Relaxed surfaces of KThPt4 (R32)

Miller indices refer to the conventional cell with roughly a = 7.1 Å, c = 29.0 Å. A slab's termination, or an adsorbate's site, needn't be the most stable one. Unless it was free, the lattice is the bulk crystal's, which may come from another functional.

A (10-10) slab (18 K, 72 Pt and 18 Th atoms), relaxed in r2SCAN:
108
Lattice="7.1474 0 0 0 29.0018 0 0 0 27.6066" pbc="T T F"
K 0.431 9.472 7.998
Pt 2.643 15.123 8.029
K 6.54 0.01 8.159
Pt 4.273 2.773 8.23
Pt 3.082 12.503 8.204
Pt 5.409 6.666 8.421
Pt 4.051 26.088 8.435
Th 6.817 24.06 8.515
Th 6.637 4.304 8.729
Th 0.029 14.721 8.699
K 0.517 19.089 8.659
Pt 1.621 2.639 8.791
Pt 1.858 22.4 8.774
Pt 5.579 12.399 8.899
Pt 1.503 26.107 9.005
Pt 2.907 6.988 9.146
Pt 4.47 22.445 9.238
Pt 4.769 16.237 9.326
Pt 1.001 12.331 9.774
Pt 6.105 26.201 10.037
Pt 0.485 6.669 10.105
Th 3.168 4.53 10.289
Pt 2.12 16.406 10.297
K 3.76 9.871 10.449
Pt 6.806 22.018 10.429
K 3.213 28.789 10.398
K 3.942 19.328 10.465
Pt 5.305 2.55 10.63
Th 3.659 13.859 10.608
Th 3.487 24.615 10.691
Pt 5.174 6.682 11.044
Pt 6.722 16.627 11.023
Pt 0.72 2.821 11.35
Pt 2.087 22.09 11.369
Pt 6.103 12.224 11.507
Pt 1.04 26.044 11.645
Pt 2.536 6.876 11.843
Pt 4.217 16.442 12.11
Pt 4.723 22.107 12.082
Pt 1.733 12.218 12.322
Pt 3.169 2.671 12.428
K 0.027 9.236 12.605
Pt 5.568 26.043 12.605
Th 0.125 14.431 12.746
K 7.019 28.949 12.716
Th 0.006 5.316 12.783
Pt 1.725 16.729 12.901
K 0.178 19.719 12.925
Th 0.065 23.578 12.895
Pt 5.664 2.823 13.188
Pt 4.163 12.488 13.286
Pt 3.061 26.391 13.297
Pt 4.64 6.824 13.579
Pt 6.256 16.787 13.755
Pt 2.683 21.882 13.851
Pt 1.066 2.843 14.027
Pt 6.635 12.278 14.31
Pt 0.589 26.181 14.321
Pt 2.09 6.844 14.419
Th 3.639 15.091 14.712
K 3.751 18.95 14.682
Pt 5.298 21.94 14.706
Th 3.579 4.351 14.824
K 3.446 9.72 14.891
Th 3.699 24.238 14.86
K 3.6 0.432 15.001
Pt 1.994 12.626 15.001
Pt 6.743 6.996 15.179
Pt 5.307 26.451 15.285
Pt 1.15 16.562 15.525
Pt 0.644 22.227 15.497
Pt 6.109 2.791 15.763
Pt 4.614 12.625 15.962
Pt 2.529 26.445 16.1
Pt 5.661 16.579 16.237
Pt 4.294 6.846 16.257
Pt 1.6 2.985 16.563
Pt 3.148 22.042 16.583
Th 7.06 14.054 16.916
Pt 1.731 7.117 16.977
Th 0.085 24.81 16.998
K 0.368 19.341 17.141
K 6.786 9.88 17.208
Pt 3.232 16.651 17.177
K 0.187 28.798 17.158
Th 6.741 5.137 17.318
Pt 5.693 22.263 17.309
Pt 4.059 2.999 17.502
Pt 2.531 12.468 17.57
Pt 4.575 26.338 17.832
Pt 1.195 22.432 18.28
Pt 0.896 16.224 18.368
Pt 6.481 2.679 18.46
Pt 5.077 12.562 18.601
Pt 2.005 26.27 18.707
Pt 5.195 7.028 18.815
Pt 5.432 16.269 18.833
Th 3.063 5.363 18.877
K 4.091 19.58 18.947
Th 3.603 23.948 18.908
Th 3.243 14.609 19.091
Pt 1.835 3.001 19.185
Pt 0.478 12.581 19.171
Pt 0.699 6.894 19.377
K 2.966 9.658 19.448
Pt 6.655 26.166 19.403
K 4.004 0.195 19.609
Pt 6.216 23.546 19.578

A (0001) slab (6 K, 24 Pt and 6 Th atoms), relaxed in r2SCAN with the first 20 atoms held:
36
Lattice="7.1474 0 0 -3.5737 6.1899 0 0 0 34.5957" pbc="T T F"
Th 0 4.127 12.082
Th 3.574 2.063 12.644
Th 0 0 13.205
Pt 0.553 2.628 14.607
Pt -1.575 4.397 14.607
Pt 1.022 5.355 14.607
Pt 2.462 0.797 14.844
Pt 5.226 1.734 14.844
Pt 3.033 3.659 14.844
K 0 0 17.118
K 0 4.127 17.477
K 3.574 2.063 17.836
Pt 1.652 0.33 20.111
Pt 6.036 1.266 20.111
Pt 3.033 4.594 20.111
Pt 1.022 2.898 20.348
Pt -1.575 3.856 20.348
Pt 0.553 5.626 20.348
Th 3.574 2.063 21.749
Th 0 0 22.311
K 0 0 7.917
K 0 4.127 8.352
Pt 3.034 0.48 10.426
Pt 5.215 2.388 10.426
Pt 2.472 3.322 10.426
Pt 0.552 1.504 10.676
Pt -2.548 4.96 10.676
Pt 1.995 5.916 10.676
Th 0 4.127 22.868
Pt 4.12 0.58 24.294
Pt 2.016 2.332 24.294
Pt 4.585 3.278 24.294
Pt -0.536 1.587 24.501
Pt 2.467 4.932 24.501
Pt -1.931 5.861 24.501
K 0 4.127 26.611

A (11-26) slab (12 K, 48 Pt and 12 Th atoms), relaxed in r2SCAN with the first 29 atoms held:
72
Lattice="12.3797 0 0 4.1266 12.0225 0 0 0 26.857" pbc="T T F"
Pt 5.355 0.609 11.541
Pt 11.815 7.628 11.704
Pt 9.088 7.349 12.081
Th 14.443 9.084 12.093
Pt 7.924 0.425 12.189
K 12.38 3.236 12.213
Pt 10.587 0.028 12.327
K 4.127 3.524 12.426
Pt 6.519 6.784 12.447
Th 6.19 9.536 12.426
K 8.253 3.813 12.64
Th 10.316 9.987 12.76
Pt 4.924 11.966 12.841
Pt 3.856 6.768 12.867
Pt 13.646 6.302 13.098
Pt 7.785 11.626 13.3
Pt 10.784 5.963 13.557
Pt 12.944 10.785 14.038
Pt 15.671 10.507 14.415
Pt 5.626 5.504 14.577
Pt 2.898 5.225 14.954
Th 8.253 6.959 14.966
K 6.19 1.111 15.087
Pt 5.86 10.323 15.063
Pt 8.524 9.926 15.201
K 10.316 1.4 15.3
Pt 12.709 4.66 15.32
Th 12.38 7.411 15.3
K 2.063 1.688 15.513
Pt 10.176 10.442 7.863
Pt 8.859 2.924 8.481
Pt 11.491 2.734 8.996
K 6.264 5.322 9.099
Pt 5.618 9.932 9.075
Pt 1.675 2.339 9.247
K 10.259 5.814 9.222
Th 8.043 11.455 9.243
Pt 15.315 9.588 9.338
Th 12.09 11.754 9.383
Pt 4.309 2.148 9.515
K 14.335 5.862 9.65
Pt 12.789 9.13 9.699
Th 12.32 0.176 9.887
Pt 6.917 2.146 10.03
Pt 10.141 8.998 10.084
Pt 7.53 8.525 10.239
Pt 9.723 1.661 10.541
Pt 4.628 7.988 10.674
Pt 2.611 1.006 11.283
Pt 10.04 4.624 15.688
Th 4.165 7.806 15.662
Pt 11.132 9.859 15.677
Pt 7.428 4.288 15.99
Pt 14.002 9.474 16.199
Pt 4.674 3.869 16.385
Pt 6.813 8.69 16.899
Pt 9.601 8.316 17.232
Pt 11.695 3.422 17.55
Th 2.084 4.907 17.748
Pt 9.026 3.132 17.787
Pt 6.535 2.315 18.035
Pt 12.161 7.735 18.003
Pt 14.84 7.635 18.084
K 4.241 10.898 18.09
K 8.344 11.367 18.313
Th 10.24 5.637 18.37
Pt 5.025 7.403 18.437
Th 6.231 4.909 18.518
K 12.375 11.38 18.474
Pt 3.963 2.646 18.568
Pt 1.401 2.455 18.667
Pt 7.825 7.101 18.804

A (0001) slab (12 K, 48 Pt and 12 Th atoms), relaxed in r2SCAN:
72
Lattice="7.1474 0 0 0 12.3797 0 0 0 34.9545" pbc="T T F"
K 0.008 0.041 7.95
K 0.003 4.357 8.342
K 3.577 10.048 8.348
Pt 3.036 0.46 10.395
Pt 5.219 2.395 10.406
Pt 2.474 3.319 10.411
Pt 6.61 6.679 10.481
Pt 1.631 8.567 10.469
Pt 6.042 9.511 10.461
Pt 4.592 4.97 10.648
Pt 0.553 1.505 10.68
Pt 2.015 5.912 10.658
Pt 4.117 7.676 10.669
Pt 1.024 11.149 10.682
Pt 5.571 12.108 10.675
Th 7.146 4.135 12.085
Th 3.574 10.308 12.091
Th 3.572 2.058 12.605
Th 7.144 8.259 12.678
Th 3.573 6.188 13.178
Th 0 12.378 13.215
Pt 0.548 2.626 14.605
Pt 5.575 4.397 14.603
Pt 1.022 5.354 14.611
Pt 4.126 8.816 14.614
Pt 2.001 10.586 14.62
Pt 4.593 11.545 14.613
Pt 2.466 0.802 14.827
Pt 5.215 1.74 14.829
Pt 3.033 3.656 14.817
Pt 6.033 6.983 14.865
Pt 1.655 7.92 14.865
Pt 6.607 9.856 14.873
K 0 0.009 17.13
K 3.573 6.182 17.106
K 0.001 4.133 17.472
K 3.575 10.31 17.482
K 3.574 2.054 17.825
K 0 8.261 17.848
Pt 1.641 0.324 20.125
Pt 6.04 1.261 20.127
Pt 3.033 4.587 20.081
Pt 5.229 6.523 20.089
Pt 2.459 7.46 20.09
Pt 6.607 10.787 20.138
Pt 1.02 2.898 20.342
Pt 5.575 3.857 20.334
Pt 0.552 5.627 20.341
Pt 4.596 9.089 20.343
Pt 4.122 11.817 20.35
Pt 2.001 10.046 20.352
Th 3.573 2.065 21.739
Th 0 8.254 21.777
Th 7.145 0.005 22.35
Th 3.57 6.184 22.276
Th 0.001 4.135 22.863
Th 3.573 10.308 22.87
Pt 4.127 0.559 24.274
Pt 1.997 2.335 24.28
Pt 4.598 3.294 24.273
Pt 0.543 6.767 24.285
Pt 5.589 8.531 24.296
Pt 1.018 9.473 24.307
Pt 2.468 4.932 24.494
Pt 5.204 5.876 24.486
Pt 3.037 7.764 24.473
Pt 6.047 11.124 24.543
Pt 1.646 12.048 24.548
Pt 6.61 1.603 24.559
K 0.004 4.395 26.606
K 3.577 10.086 26.613
K 3.581 2.023 27.004

A (11-23) slab (12 K, 48 Pt and 12 Th atoms), relaxed in r2SCAN with the first 26 atoms held:
72
Lattice="10.5112 0 0 2.4301 12.1389 0 0 0 28.9036" pbc="T T F"
Pt 5.476 10.716 12.434
Th 0.689 1.966 12.519
Pt 10.239 4.838 12.551
Th 2.826 9.955 12.714
Th 2.532 5.806 12.908
Pt 10.615 7.545 12.991
Pt 4.72 7.949 12.97
Pt 10.687 10.15 13.5
Pt 8.879 0.603 13.908
Pt 3.117 3.009 13.913
Pt 9.012 3.218 14.26
K 6.131 5.085 14.265
Pt 2.423 0.367 14.353
K 5.651 0.973 14.39
K 7.601 8.999 14.514
Pt 9.38 6.062 14.796
Pt 4.352 9.986 15.026
Pt 3.493 7.441 15.269
Pt 3.045 4.89 15.786
Th 11.2 8.279 15.871
Pt 10.239 11.151 15.903
Th 10.907 4.129 16.066
Pt 8.185 1.718 16.343
Pt 2.29 2.123 16.322
Th 2.532 12.118 16.26
Pt 8.257 4.324 16.852
K 9.863 8.736 7.809
Pt 1.57 6.214 7.995
Pt 6.44 9.661 8.34
Pt 5.864 7.031 8.583
Pt 5.326 4.477 9.09
Th 2.707 3.918 9.164
Th 3.366 7.924 9.167
Pt 2.394 10.611 9.387
Th 5.039 11.696 9.537
Pt 4.482 1.793 9.556
Pt 0.269 1.144 9.698
Pt 10.762 3.692 10.207
K 7.631 2.574 10.614
Pt 11.362 6.298 10.572
Pt 5.725 8.796 10.676
K 8.12 6.55 10.846
Pt 11.497 8.933 10.873
K 8.574 10.924 10.87
Pt 4.797 6.201 11.047
Pt 11.739 11.869 11.469
Pt 4.164 3.691 11.604
Pt 3.482 1.126 11.923
Pt 8.889 6.914 17.244
Pt 3.137 9.28 17.226
Pt 2.412 6.661 17.695
Pt 9.23 9.523 17.657
K 6.133 11.401 17.673
K 5.113 3.106 17.849
K 5.676 7.476 17.867
Pt 6.997 0.136 18.112
Pt 1.93 4.145 18.354
Pt 1.078 1.558 18.592
Pt 2.893 11.123 19.037
Th 8.651 2.511 19.292
Pt 7.776 5.453 19.282
Th 10.531 6.265 19.586
Pt 2.061 8.466 19.572
Pt 8.342 8.048 19.681
Th 10.835 10.605 19.962
Pt 8.2 10.65 20.092
Pt 6.284 1.093 20.414
Pt 11.063 3.565 20.503
Pt 6.568 3.66 20.671
Pt 10.24 0.857 20.813
K 3.846 5.614 20.878
K 3.084 0.787 21.241

A (21-31) slab (15 K, 60 Pt and 15 Th atoms), relaxed in r2SCAN with the first 26 atoms held:
90
Lattice="10.5112 0 0 3.221 17.4486 0 0 0 26.9652" pbc="T T F"
Pt 3.117 10.939 11.648
Th 5.256 0.732 11.742
Pt 5.923 4.305 12.038
K 3.701 16.185 12.159
Th 10.613 14.682 12.474
Pt 4.352 8.794 12.571
K 5.651 12.608 12.908
Pt 7.15 2.212 13.12
Th 11.2 10.535 13.342
Pt 2.534 2.488 13.417
Pt 1.299 4.823 13.401
Pt 10.687 7.516 13.421
Pt 2.423 12.968 13.397
Pt 7.809 15.026 13.446
Pt 8.879 12.475 13.5
Pt 6.582 17.377 13.598
Pt 5.476 6.335 13.668
K 7.601 9.031 13.656
Pt 11.198 17.243 13.98
Th 2.826 7.036 14.074
Pt 3.493 10.609 14.37
K 8.561 5.041 14.491
Th 4.962 3.537 14.806
Pt 12.433 15.098 14.903
K 10.511 1.464 15.24
Pt 4.72 8.517 15.452
K 10.245 0.12 7.959
Th 4.724 2.09 8.058
Pt 12.593 13.627 8.152
Pt 3.487 6.18 8.724
Pt 8.342 12.428 8.742
Pt 6.899 0.29 8.811
Pt 2.121 2.411 8.822
Pt 10.877 7.402 8.81
Pt 9.386 9.657 8.83
Th 8.84 15.273 8.788
Pt 1.178 4.843 8.898
K 5.211 13.728 8.88
Pt 6.548 17.334 8.852
Pt 3.134 11.024 9.025
Th 10.996 11.762 9.236
Pt 5.391 4.463 9.276
K 6.198 9.637 9.511
K 8.142 6.046 9.734
Pt 11.464 15.479 9.668
Th 2.553 8.367 10.121
Pt 6.788 2.49 10.28
Pt 12.705 13.397 10.846
Th 3.043 4.301 10.995
Pt 2.567 1.17 11.135
Pt 4.88 6.65 11.056
Pt 10.254 8.71 11.142
Pt 8.208 13.615 11.099
Pt 6.954 15.945 11.065
K 10.001 2.806 11.199
Pt 11.195 6.128 11.19
Pt 7.941 0.074 11.346
Pt 9.097 11.097 11.275
Pt 7.282 1.772 15.664
Pt 10.589 8.791 15.731
Pt 9.451 11.168 15.671
Pt 8.2 13.763 15.699
Pt 3.27 1.358 15.819
Pt 2.127 3.874 15.755
Th 8.815 16.772 15.826
Pt 11.405 6.215 15.934
K 5.184 15.345 15.902
Pt 3.025 12.66 15.961
Pt 5.539 6.042 16.277
Th 10.868 13.452 16.716
Pt 11.618 16.854 16.736
Th 2.548 9.813 17.121
Pt 6.689 3.825 17.16
Pt 13.019 14.787 17.675
K 7.847 8.423 17.868
Th 2.999 5.74 17.991
Pt 8.73 12.512 18.035
Pt 7.939 15.1 17.96
Pt 3.789 0.075 18.076
Pt 2.646 2.736 18.076
Pt 11.353 7.701 18.122
Pt 4.633 7.991 18.055
Pt 10.471 10.373 18.058
Pt 7.621 1.427 18.25
K 9.711 4.346 18.46
Pt 12.695 12.205 18.541
K 5.511 12.651 18.527
Th 5.184 2.333 18.899
Pt 5.545 5.46 18.937
K 0.417 0.053 19.206

A (12-35) slab (15 K, 60 Pt and 15 Th atoms), relaxed in r2SCAN with the first 31 atoms held:
90
Lattice="10.5112 0 0 2.4301 18.7535 0 0 0 26.285" pbc="T T F"
Th 2.532 7.844 11.14
K 8.081 15.297 11.292
Th 0.689 3.997 11.444
Pt 4.853 14.694 11.364
Pt 3.045 0.647 11.966
K 7.601 11.273 12.149
Th 2.826 18.702 12.377
Pt 4.352 12.335 12.477
Pt 3.117 5.272 12.629
K 6.131 7.378 12.604
Pt 9.012 5.539 12.933
Pt 9.38 8.433 12.952
Pt 4.72 16.774 12.987
Pt 8.257 0.281 13.116
Pt 8.879 2.904 13.054
Pt 10.239 13.639 13.132
Pt 10.615 16.38 13.081
Pt 3.493 9.875 13.171
Th 2.532 14.654 13.31
Pt 2.423 2.751 13.534
K 5.651 3.354 13.462
Th 11.2 10.807 13.613
Pt 3.045 7.457 14.136
K 7.601 18.083 14.319
Th 10.907 6.759 14.547
Pt 1.922 0.392 14.647
Pt 3.117 12.082 14.798
K 6.131 14.188 14.774
Pt 9.012 12.349 15.103
Pt 9.38 15.244 15.121
Pt 2.29 4.831 15.157
K 10.036 16.793 7.747
K 8.408 12.504 8.1
Pt 6.584 17.589 8.134
Pt 4.606 2.378 8.34
Th 3.037 4.578 8.343
Pt 5.54 10.422 8.508
Pt 11.843 13.72 8.603
Pt 11.29 10.761 8.675
Pt 10.863 2.768 8.829
Pt 11.111 5.437 8.836
Pt 5.855 15.122 8.817
Pt 11.42 8.074 8.888
K 8.144 8.487 8.868
Pt 12.805 18.707 8.909
Th 2.457 0.821 9.017
Th 3.216 15.835 9.302
Pt 4.942 8.002 9.515
K 7.58 4.375 9.659
Pt 5.551 12.692 9.812
Th 2.929 11.866 9.873
Pt 4.404 5.63 10.316
K 6.125 0.491 10.529
Pt 5.653 17.188 10.546
Pt 9.343 1.637 10.785
Pt 11.435 17.465 10.783
Pt 3.507 3.119 10.924
Pt 11.341 14.841 10.918
Pt 10.208 6.82 10.962
Pt 10.592 9.604 10.956
Pt 4.78 10.103 10.963
Pt 10.779 12.238 10.992
Pt 7.718 1.744 15.234
Pt 8.168 4.461 15.234
Pt 8.216 7.107 15.22
Pt 8.793 9.74 15.161
Pt 3.538 16.663 15.363
Th 10.57 2.638 15.473
Pt 2.282 9.453 15.689
Th 11.069 17.689 15.928
Pt 2.922 14.228 16.193
K 5.416 10.389 16.355
K 5.014 6.27 16.673
Pt 0.644 0.074 16.949
Pt 1.416 7.201 17.035
Th 10.785 13.829 17.096
Pt 1.976 11.685 17.159
Pt 8.681 16.658 17.222
Pt 6.752 0.484 17.274
K 3.632 1.981 17.267
Pt 8.162 13.995 17.258
Pt 8.283 11.277 17.433
Pt 8.121 3.061 17.542
Pt 0.999 4.609 17.548
Th 10.48 9.666 17.497
Pt 8.01 8.39 17.552
Th 9.034 5.7 17.709
Pt 2.139 16.272 17.679
K 5.507 16.263 18.128
Pt 10.55 2.267 18.204

A (12-35) slab (15 K, 60 Pt and 15 Th atoms), relaxed in r2SCAN with the first 34 atoms held:
90
Lattice="10.5112 0 0 2.4301 18.7535 0 0 0 26.2411" pbc="T T F"
Pt 4.853 7.884 11.137
Th 3.119 15.94 11.216
Pt 5.476 12.59 11.739
K 7.601 4.463 11.922
Th 2.826 11.892 12.149
Pt 4.352 5.525 12.249
K 6.131 0.568 12.377
Pt 5.547 17.215 12.401
Pt 9.38 1.623 12.724
Pt 11.442 17.483 12.706
Pt 4.72 9.964 12.76
Pt 11.31 14.847 12.827
Pt 3.493 3.065 12.944
Pt 10.239 6.829 12.904
Pt 10.615 9.57 12.853
Pt 10.687 12.224 12.888
Th 2.532 7.844 13.083
K 8.081 15.297 13.234
Pt 4.853 14.694 13.306
Th 0.689 3.997 13.386
Pt 3.045 0.647 13.908
K 7.601 11.273 14.092
Th 2.826 18.702 14.319
Pt 4.352 12.335 14.419
K 6.131 7.378 14.547
Pt 3.117 5.272 14.571
Pt 9.012 5.539 14.875
Pt 9.38 8.433 14.894
Pt 4.72 16.774 14.929
Pt 8.879 2.904 14.996
Pt 10.615 16.38 15.023
Pt 8.257 0.281 15.058
Pt 3.493 9.875 15.113
Pt 10.239 13.639 15.074
K 8.461 5.85 7.744
Pt 6.207 10.729 7.778
Th 5.426 16.626 8.083
Pt 6.972 14.452 8.162
Pt 5.582 3.606 8.297
Pt 1.374 6.863 8.408
Pt 0.815 3.947 8.469
Pt 0.932 1.262 8.647
K 8.197 1.729 8.61
Pt 5.714 8.264 8.573
Pt 2.703 14.753 8.607
Pt 2.984 17.391 8.598
Pt 2.229 11.964 8.67
Th 4.82 12.818 8.806
Th 3.15 9.09 9.01
Pt 5.01 1.171 9.277
K 9.998 16.335 9.448
Pt 5.604 5.859 9.609
Th 2.977 5.076 9.667
K 8.676 12.14 9.799
Pt 6.836 17.56 10.082
Pt 5.6 10.374 10.305
Pt 11.496 10.619 10.557
Pt 11.749 13.588 10.581
Pt 10.218 0.014 10.736
Pt 10.617 2.774 10.736
Pt 11.375 8.003 10.713
Pt 5.916 15.072 10.706
Th 2.599 1.053 10.836
Pt 4.815 3.267 10.751
Pt 10.789 5.409 10.778
K 8.148 8.376 10.87
K 5.671 3.216 15.325
Th 2.514 14.589 15.267
Pt 2.289 2.662 15.476
Th 11.098 10.857 15.697
Pt 2.918 7.428 15.988
K 7.373 18.266 16.544
Pt 3.099 12.039 16.742
Pt 1.428 0.419 16.815
Pt 1.943 4.905 16.921
Th 10.758 7.069 16.921
Pt 8.114 7.145 17.032
Pt 8.724 9.799 17.037
K 6.121 14.059 16.962
Pt 9.207 12.379 17.081
Pt 8.169 4.438 17.172
Th 10.486 2.866 17.318
Pt 3.456 16.581 17.335
Pt 8.005 1.602 17.377
Pt 10.597 14.998 17.356
Pt 2.162 9.467 17.482
Th 11.482 17.638 17.507
K 5.593 9.954 17.743
Pt 2.528 14.234 18.011
K 5.005 5.586 18.23

A (21-34) slab (15 K, 60 Pt and 15 Th atoms), relaxed in r2SCAN with the first 33 atoms held:
90
Lattice="10.5112 0 0 4.8601 18.2751 0 0 0 26.4673" pbc="T T F"
Pt 5.658 6.931 11.546
Pt 7.018 12.078 11.518
Pt 12.838 17.901 11.524
Pt 4.964 4.253 11.598
Pt 7.466 14.681 11.558
Pt 8.221 17.499 11.577
K 2.43 6.342 11.693
Pt 6.159 9.532 11.746
Th 10.116 15.48 11.693
Pt 9.58 4.112 11.978
K 1.95 2.277 12.325
Th 9.822 11.365 12.263
Pt 12.766 15.433 12.502
Pt 10.783 8.547 12.822
Pt 9.212 1.414 13.026
K 5.34 16.75 13.288
Th 7.979 7.662 13.35
Pt 12.143 12.96 13.378
Pt 4.588 0.145 13.745
Pt 5.036 2.748 13.785
Pt 5.791 5.566 13.803
Pt 10.408 5.968 13.75
Pt 7.394 10.596 13.825
Pt 8.089 13.274 13.772
Th 7.686 3.547 13.92
K 4.86 12.684 13.92
Pt 8.589 15.874 13.972
Pt 12.01 10.454 14.204
Th 12.252 17.707 14.49
K 4.38 8.619 14.552
Pt 10.336 3.5 14.729
Pt 13.214 14.889 15.048
Pt 11.642 7.756 15.252
K 12.478 8.583 7.878
Th 9.689 17.075 8.146
Pt 6.462 2.691 8.625
Pt 9.086 6.684 8.597
Pt 10.469 14.274 8.555
Pt 7.069 0.166 8.922
K 11.166 3.93 8.853
Th 7.994 13.134 9.02
K 15.241 18.084 9.11
Pt 3.198 0.651 9.335
Pt 4.709 5.715 9.332
Pt 5.935 11.078 9.299
Pt 10.267 11.611 9.326
Pt 7.438 16.138 9.344
Pt 3.943 3.154 9.388
Pt 5.042 8.39 9.395
Th 7.684 8.948 9.395
K 4.285 14.043 9.807
Pt 12.069 15.988 9.806
Th 7.338 4.938 9.982
Pt 10.23 9.182 10.31
Pt 8.38 2.181 10.56
Pt 11.718 13.353 10.803
Th 5.545 1.388 11.122
K 2.95 10.44 11.131
Pt 9.711 6.672 11.176
Pt 9.714 1.015 15.579
K 2.929 4.752 15.591
Th 10.468 13.93 15.693
Pt 6.948 6.539 15.944
Pt 7.618 9.106 15.91
Pt 5.66 1.34 15.953
Pt 8.217 11.868 15.973
Pt 12.865 12.267 15.989
Pt 9.824 16.946 16
Pt 6.168 3.925 16.195
Pt 14.382 16.773 16.356
Th 10.345 9.939 16.627
Th 9.898 5.826 16.844
Pt 12.983 9.708 16.786
K 6.862 15.085 17.094
Pt 10.637 2.901 17.301
Pt 13.98 14.175 17.452
K 2.854 1.16 17.745
Pt 12.34 7.306 17.674
Th 7.994 2.168 17.82
K 5.209 11.219 18.002
Pt 8.127 7.718 18.111
Pt 9.36 12.951 18.089
Pt 10.962 18.163 18.11
Pt 10.011 0.314 18.221
Pt 7.536 5.024 18.161
Pt 10.2 15.437 18.162
Pt 8.357 10.442 18.289
Pt 1.368 4.877 18.465
Th 12.842 16.309 18.568
K 4.801 6.648 18.68

A (12-38) slab (18 K, 72 Pt and 18 Th atoms), relaxed in r2SCAN with the first 39 atoms held:
108
Lattice="12.711 0 0 4.673 17.117 0 0 0 27.086" pbc="T T F"
K 7.733 14.077 11.41
Pt 4.117 14.741 11.413
Pt 6.987 8.131 11.741
Th 2.991 10.358 12.26
K 9.346 10.358 12.26
Pt 4.878 12.385 12.335
Pt 11.045 14.027 12.317
Pt 9.795 16.663 12.333
Pt 3.013 4.381 12.545
Pt 14.575 6.898 12.499
Pt 13.206 9.173 12.482
Pt 12.327 11.722 12.474
Pt 7.647 5.786 12.798
Pt 15.058 16.274 12.887
K 10.959 6.638 13.11
Th 4.757 6.711 13.22
Th 5.243 2.462 13.266
Pt 5.486 9.686 13.26
K 11.752 2.534 13.376
Pt 8.136 3.198 13.379
Pt 15.679 13.705 13.707
K 5.327 15.932 14.226
Th 11.683 15.932 14.226
Pt 8.897 0.842 14.301
Pt 2.353 2.484 14.282
Pt 13.814 5.12 14.299
Pt 3.635 0.179 14.44
Pt 9.187 14.747 14.448
Pt 11.705 9.955 14.51
Pt 10.556 12.472 14.464
Pt 3.628 11.36 14.764
Pt 6.366 4.731 14.853
K 6.94 12.212 15.075
Th 13.935 8.036 15.232
Th 13.449 12.285 15.185
Pt 14.178 15.26 15.226
K 7.733 8.108 15.342
Pt 4.117 8.772 15.345
Pt 6.987 2.162 15.673
K 9.007 16.898 8.071
Pt 6.918 14.131 8.194
Th 15.425 16.902 8.22
Pt 5.128 6.078 8.364
Pt 7.935 0.558 8.632
Pt 12.862 1.306 8.648
Pt 6.484 2.781 8.583
Pt 13.448 15.123 8.641
Pt 14.629 12.836 8.704
Pt 7.458 11.679 8.849
Pt 3.191 10.455 8.87
K 10.826 12.768 9.013
Pt 10.373 5.138 9.205
Pt 5.245 15.806 9.241
K 11.775 8.365 9.252
Th 5.393 8.658 9.312
Th 4.774 12.794 9.27
Pt 8.092 9.22 9.485
K 13.671 4.672 9.713
Pt 11.003 2.667 9.974
Th 7.11 5.02 9.986
Pt 2.433 8.423 10.375
Pt 13.711 10.982 10.374
Pt 8.994 6.925 10.491
Pt 11.685 15.891 10.541
Pt 5.881 1.275 10.603
Pt 4.68 3.632 10.602
Pt 3.74 6.129 10.604
Pt 11.577 0.19 10.829
Pt 6.447 10.761 11.035
K 2.251 1.129 11.171
Th 8.758 1.252 11.204
Th 13.976 14.04 11.281
Pt 9.458 4.182 11.412
K 9.323 4.308 16.159
Pt 4.931 6.412 16.194
Pt 9.811 10.66 16.213
Pt 13.157 3.234 16.29
Th 2.969 4.484 16.342
Pt 12.18 5.754 16.262
Pt 11.07 8.152 16.294
Pt 1.789 0.949 16.37
Pt 7.644 15.556 16.416
Pt 12.414 16.939 16.693
Pt 15.033 10.293 16.76
K 11.027 0.565 17.044
Pt 5.533 3.738 17.141
Th 4.622 0.655 17.208
Th 9.918 13.617 17.219
Pt 12.721 14.3 17.297
Pt 2.868 7.421 17.548
K 16.403 13.692 17.53
Pt 13.242 11.85 18.084
Pt 8.964 8.845 18.184
Pt 8.273 11.472 18.199
Pt 10.323 6.501 18.301
K 5.32 9.944 18.257
Pt 7.264 13.878 18.308
Pt 11.665 3.886 18.422
Th 11.333 9.981 18.466
Pt 6.265 16.561 18.496
Pt 10.885 15.99 18.602
Pt 13.886 9.076 18.823
Th 1.266 2.261 18.932
Th 12.952 6.368 18.904
K 6.796 6.209 19.017
Pt 4.022 2.76 19.059
Pt 2.617 5.046 19.122
K 7.632 1.929 19.332
